Relaxed structures: amorphous C69B14Si10O7 at 2.525 g/cm³

A learned potential made each cell by melting and quenching, and DFT then relaxed it at 0 K.

A cell of the glass, at a fixed density (14 B, 69 C, 7 O and 10 Si atoms), relaxed in r2SCAN+rVV10:
100
Lattice="9.6653 0 0 0 9.6653 0 0 0 9.6653" pbc="T T T"
C 8.833 2.882 0.014
B 2.339 1.792 0.122
C 2.693 4.71 0.232
C 8.488 7.857 0.181
C 5.053 4.06 0.26
B 3.847 0.132 0.516
C 7.564 3.375 0.469
O 3.56 1.476 0.563
B 5.18 6.827 0.757
B 6.017 0.198 0.868
C 9.219 9.067 0.903
O 1.413 2.116 1.001
B 0.094 2.297 1.089
C 7.892 7.016 1.338
C 1.319 7.267 1.361
O 4.829 9.457 1.397
C 8.5 0.466 1.547
C 4.893 3.748 1.624
C 2.544 4.377 1.572
C 6.51 6.92 1.571
C 0.716 8.683 1.594
C 7.17 0.171 1.797
C 7.273 3.172 1.83
C 4.033 6.872 1.795
C 2.702 7.218 2.017
C 0.47 6.294 2.159
C 3.673 3.883 2.274
C 8.757 6.39 2.287
C 9.17 1.598 2.394
C 5.976 3.3 2.387
Si 1.133 4.676 2.761
C 6.105 7.211 2.904
C 0.935 9.285 2.888
C 8.202 2.765 2.956
C 4.722 7.088 3.075
C 7.053 9.488 3.198
C 0.461 0.892 3.301
C 2.598 7.618 3.39
C 9.011 4.093 3.516
C 8.443 5.592 3.544
C 5.87 2.934 3.748
C 3.582 3.667 3.68
C 6.764 8.235 3.711
C 1.561 8.446 3.848
C 3.841 7.561 4.046
C 7.219 2.347 4.155
C 2.235 4.061 4.158
B 7.187 0.8 4.34
C 4.659 3.202 4.486
C 0.728 1.308 4.653
C 8.453 6.112 4.873
C 9.299 3.843 4.996
C 6.928 8.18 5.183
C 1.257 8.666 5.188
Si 1.177 3.013 5.274
C 0.753 0.267 5.55
Si 2.657 5.198 5.54
C 3.995 8 5.458
C 7.032 9.633 5.65
C 7.958 7.201 5.671
C 4.26 9.466 5.725
Si 7.817 3.088 5.787
B 9.13 5.095 5.775
O 5.625 5.772 5.753
B 5.581 0.573 5.857
C 4.624 3.178 6.076
Si 5.557 7.337 6.167
B 2.935 7.014 6.322
C 1.771 8.049 6.361
Si 6.119 4.394 6.462
C 3.838 0.641 6.748
C 4.947 1.773 6.71
C 3.48 4.03 6.733
C 1.936 3.785 6.848
C 0.483 0.323 6.988
Si 8.187 0.312 7.045
C 8.088 7.178 7.082
C 0.011 5.355 7.163
C 7.92 2.087 7.42
C 1.441 8.892 7.476
C 1.218 4.809 7.618
C 3.591 6.356 7.657
C 9.056 6.43 7.835
B 2.825 0.185 7.852
B 0.659 1.589 7.914
C 3.832 5.001 7.856
O 6.487 4.742 8.019
Si 6.149 2.012 8.221
Si 7.335 8.312 8.332
C 9.078 2.366 8.394
O 1.987 1.439 8.486
Si 4.578 7.553 8.675
B 1.898 8.208 8.82
B 1.797 5.53 8.934
C 9.441 7.008 9.056
C 3.305 8.9 9.061
O 6.032 0.705 9.24
B 6.363 3.808 9.17
C 3.933 4.535 9.262
C 1.185 6.927 9.487

A cell of the glass, at a fixed density (14 B, 69 C, 7 O and 10 Si atoms), relaxed in r2SCAN+rVV10:
100
Lattice="9.6653 0 0 0 9.6653 0 0 0 9.6653" pbc="T T T"
C 6.278 8.43 0.005
C 2.617 9.008 0.078
C 7.092 3.86 0.296
B 2.454 0.814 0.388
C 0.385 6.46 0.416
B 3.14 7.749 0.396
C 6.422 0.938 0.451
Si 5.853 2.604 0.453
C 9.662 5.112 0.464
C 9.49 2.19 0.603
O 3.393 6.491 0.649
Si 9.041 0.494 1.053
C 7.1 8.554 1.14
O 3.401 1.51 1.161
O 2.678 3.836 1.165
C 7.348 6.191 1.164
C 7.274 0.281 1.386
B 3.516 2.813 1.407
B 7.623 4.683 1.618
Si 2.774 5.367 1.689
C 9.632 2.959 1.769
C 9.292 4.385 1.814
C 7.652 7.429 1.763
O 4.856 3.152 1.864
B 0.536 7.062 1.866
C 1.248 8.394 2.302
C 0.5 9.643 2.401
B 5.28 4.341 2.574
O 6.561 4.52 2.737
O 4.183 5.267 2.744
C 1.347 5.926 2.682
C 0.544 2.437 2.93
C 8.574 7.449 2.874
C 1.062 1.147 3.059
C 0.375 4.862 3.158
C 2.318 8.098 3.159
B 9.535 8.49 3.435
C 2.214 6.685 3.636
B 2.998 9.274 3.812
C 2.23 0.947 3.886
C 0.889 3.499 3.916
C 8.241 6.482 3.932
C 8.994 5.365 4.103
B 3.457 5.874 4.093
C 2.999 2.156 4.224
C 2.355 3.375 4.266
C 4.395 9.19 4.37
C 5.099 0.744 4.489
C 4.415 1.998 4.546
C 6.386 7.931 4.724
C 4.995 7.958 4.67
C 6.495 0.705 4.776
C 7.122 6.68 4.798
C 7.118 9.11 4.841
C 2.951 4.523 4.936
C 0.431 8.32 4.933
C 5.151 3.123 4.975
C 8.595 4.396 5.016
B 1.704 7.376 4.973
C 7.229 1.853 5.088
C 4.236 6.758 5.14
C 6.551 3.063 5.235
C 0.021 3.449 5.24
C 7.236 4.343 5.406
B 4.402 4.354 5.38
C 6.529 5.566 5.398
Si 1.154 0.288 5.5
Si 8.909 1.903 5.892
C 5.075 5.686 5.874
Si 8.567 8.625 5.869
C 2.036 4.961 5.982
C 2.953 7.274 5.999
B 0.901 4.04 6.515
C 2.109 6.193 6.634
C 2.532 9.628 6.71
C 3.322 8.477 6.77
C 3.033 1.186 7.184
C 5.173 5.867 7.333
C 4.533 8.455 7.522
C 8.22 1.92 7.566
C 4.335 1.269 7.682
Si 1.889 2.572 7.732
C 0.438 4.949 7.736
C 1.153 6.178 7.768
Si 8.623 0.226 7.854
C 5.205 7.19 7.897
C 5.571 4.695 8.047
C 4.963 0.056 8.087
Si 4.658 3.04 8.236
O 3.11 3.577 8.279
C 9.498 4.478 8.88
C 0.933 7.01 8.888
Si 8.473 2.993 8.977
C 6.002 7.247 9.048
B 1.293 8.497 9.118
C 0.209 9.613 9.095
C 5.858 0.004 9.201
C 6.397 4.867 9.153
B 0.998 1.425 9.406
C 6.61 6.15 9.65

A cell of the glass, at a fixed density (14 B, 69 C, 7 O and 10 Si atoms), relaxed in r2SCAN+rVV10:
100
Lattice="9.6653 0 0 0 9.6653 0 0 0 9.6653" pbc="T T T"
O 4.309 4.407 0.031
C 3.01 8.438 0.005
C 8.165 4.536 0.149
B 4.366 7.691 0.23
Si 3.523 2.738 0.303
C 9.078 2.105 0.352
C 8.187 6.909 0.431
C 8.947 5.725 0.517
C 5.978 8.881 0.504
B 5.651 4.582 0.556
C 4.798 1.459 0.902
C 2.635 9.393 1.007
C 1.304 0.197 1.089
O 4.37 6.852 1.327
C 0.318 5.807 1.518
C 8.677 7.748 1.509
C 9.495 2.067 1.721
C 6.49 8.851 1.818
B 3.568 0.597 1.98
C 5.973 4.165 2.014
C 0.733 1.033 2.106
Si 5.785 2.305 2.249
Si 2.497 3.485 2.186
Si 7.86 4.546 2.158
C 0.118 7.064 2.152
B 0.885 4.628 2.34
C 7.775 8.487 2.272
B 9.235 3.26 2.723
C 2.71 1.737 2.931
Si 4.575 6.757 2.938
C 5.712 9.173 2.957
C 5.132 4.836 3.101
C 4.363 9.449 3.081
C 3.664 4.657 3.152
O 7.707 5.833 3.26
C 1.421 1.045 3.473
B 8.33 6.965 3.681
C 0.276 7.168 3.669
C 7.794 8.562 3.814
C 5.706 2.131 4.136
Si 1.214 5.511 4.076
C 3.107 5.542 4.088
C 0.471 8.579 4.125
C 9.619 3.151 4.172
C 6.488 9.204 4.167
C 1.677 9.313 4.161
C 8.971 9.306 4.317
Si 3.812 1.853 4.397
C 5.736 4.718 4.475
C 4.044 9.63 4.54
C 0.513 1.755 4.577
C 6.266 3.418 4.739
C 4.058 6.407 4.81
C 8.99 0.937 4.879
C 2.785 8.963 4.868
C 6.367 0.876 4.966
C 0.339 4.238 5.221
C 5.449 5.918 5.223
O 2.988 2.847 5.409
B 5.371 9.289 5.357
C 7.312 3.09 5.576
B 7.685 1.537 5.69
Si 1.412 2.819 5.949
B 8.887 4.923 6.134
C 6.068 6.841 6.09
Si 3.325 7.592 6.096
C 8.768 6.431 6.508
C 5.18 8.074 6.501
C 7.424 7.068 6.617
C 7.728 3.958 6.695
C 0.25 7.077 7.082
C 8.003 1.668 7.309
C 7.295 8.304 7.298
O 3.566 1.379 7.401
B 1.924 6.879 7.498
B 4.913 1.588 7.599
O 4.731 5.25 7.566
C 1.369 2.602 7.74
O 5.42 2.847 7.664
Si 6.151 4.341 7.673
C 9.619 8.296 7.727
C 8.406 8.976 7.692
C 8.172 2.957 7.763
C 5.869 8.601 7.792
C 8.435 0.652 8.158
B 2.693 2.138 8.194
C 5.519 0.339 8.277
C 2.332 5.541 8.307
C 0.613 3.601 8.544
B 3.792 5.137 8.519
C 1.379 4.678 8.634
C 2.085 8.041 8.676
C 0.891 8.737 8.672
C 8.818 3.315 9.119
C 5.828 7.796 9.164
C 9.156 0.894 9.325
C 6.799 5.019 9.263
B 6.872 6.635 9.405
C 0.499 9.644 9.65
C 5.394 0.425 9.663

A cell of the glass, at a fixed density (14 B, 69 C, 7 O and 10 Si atoms), relaxed in r2SCAN+rVV10:
100
Lattice="9.6653 0 0 0 9.6653 0 0 0 9.6653" pbc="T T T"
C 5.761 6.918 0.043
C 9.521 0.349 0.351
C 8.055 5.047 0.49
C 7.218 8.915 0.594
B 1.031 7.603 0.65
C 4.743 4.357 0.751
C 9.113 7.332 0.799
B 6.455 0.702 0.858
C 1.622 2.526 0.85
C 4.097 3.012 1.039
C 9.064 1.481 1.082
C 2.647 3.43 1.312
C 5.419 6.646 1.397
C 0.344 2.501 1.512
C 7.641 1.58 1.624
C 4.616 5.482 1.609
B 4.945 0.672 1.782
C 7.645 4.891 1.846
O 1.522 8.179 1.75
O 4.076 9.262 1.878
C 2.389 4.539 2.124
C 7.325 8.41 2.088
C 8.434 7.304 2.24
C 4.505 2.118 2.284
Si 7.473 3.17 2.519
C 0.04 3.514 2.526
B 6.024 7.568 2.486
C 3.533 5.455 2.63
Si 2.804 8.515 2.622
B 0.989 4.727 2.703
C 7.671 5.974 2.696
Si 7.856 0.256 3.077
O 9.478 0.105 3.371
C 3.125 6.795 3.433
C 4.463 2.529 3.59
B 9.26 7.003 3.593
O 2.22 9.658 3.638
C 0.745 5.896 3.718
C 8.813 3.207 3.755
B 1.022 0.561 3.888
C 5.46 7.759 3.896
Si 4.042 4.305 4.036
C 4.127 7.415 4.307
C 2.029 6.367 4.444
Si 7.121 5.496 4.476
O 0.952 1.655 4.71
B 9.319 2.111 4.695
C 7.079 1.024 4.874
C 8.43 4.236 4.873
C 5.952 8.562 4.882
C 5.518 4.811 5.042
C 7.195 9.27 5.003
Si 5.304 1.829 5.183
C 8.753 7.381 5.2
C 2.73 5.064 5.284
Si 0.215 5.156 5.331
C 3.769 8.106 5.441
C 8.19 1.636 5.636
O 7.56 6.624 5.571
C 1.59 7.309 5.624
C 8.326 8.701 5.658
B 5.918 3.574 5.899
C 1.682 4.353 6.026
C 4.94 8.764 5.983
C 0.227 6.87 6.131
C 2.518 8.194 6.139
Si 4.257 5.365 6.38
Si 7.857 3.418 6.492
B 4.679 0.573 6.668
C 8.661 0.978 6.842
C 8.777 9.278 6.888
C 1.675 3.482 7.104
C 5.369 7.972 7.165
C 2.353 9.19 7.235
C 3.236 0.59 7.412
C 5.043 6.664 7.396
C 9.437 7.059 7.553
C 2.95 3.112 7.742
B 0.178 3.248 7.702
C 4.055 4.011 7.7
C 8.822 2.059 7.777
C 5.686 0.482 7.962
C 8.845 4.532 8.013
C 9.268 8.445 8.036
C 5.969 8.769 8.162
C 9.095 5.967 8.325
B 1.311 8.872 8.38
C 3.078 1.742 8.514
C 5.276 6.101 8.653
B 4.842 4.66 8.927
C 5.849 1.468 9.041
Si 7.57 2.281 9.113
C 8.059 4.072 9.176
O 1.716 7.624 9.154
C 1.074 0.448 9.34
B 4.413 2.131 9.358
C 6.324 8.166 9.388
C 1.902 1.559 9.478
C 8.706 8.766 9.649
C 8.7 6.197 9.663
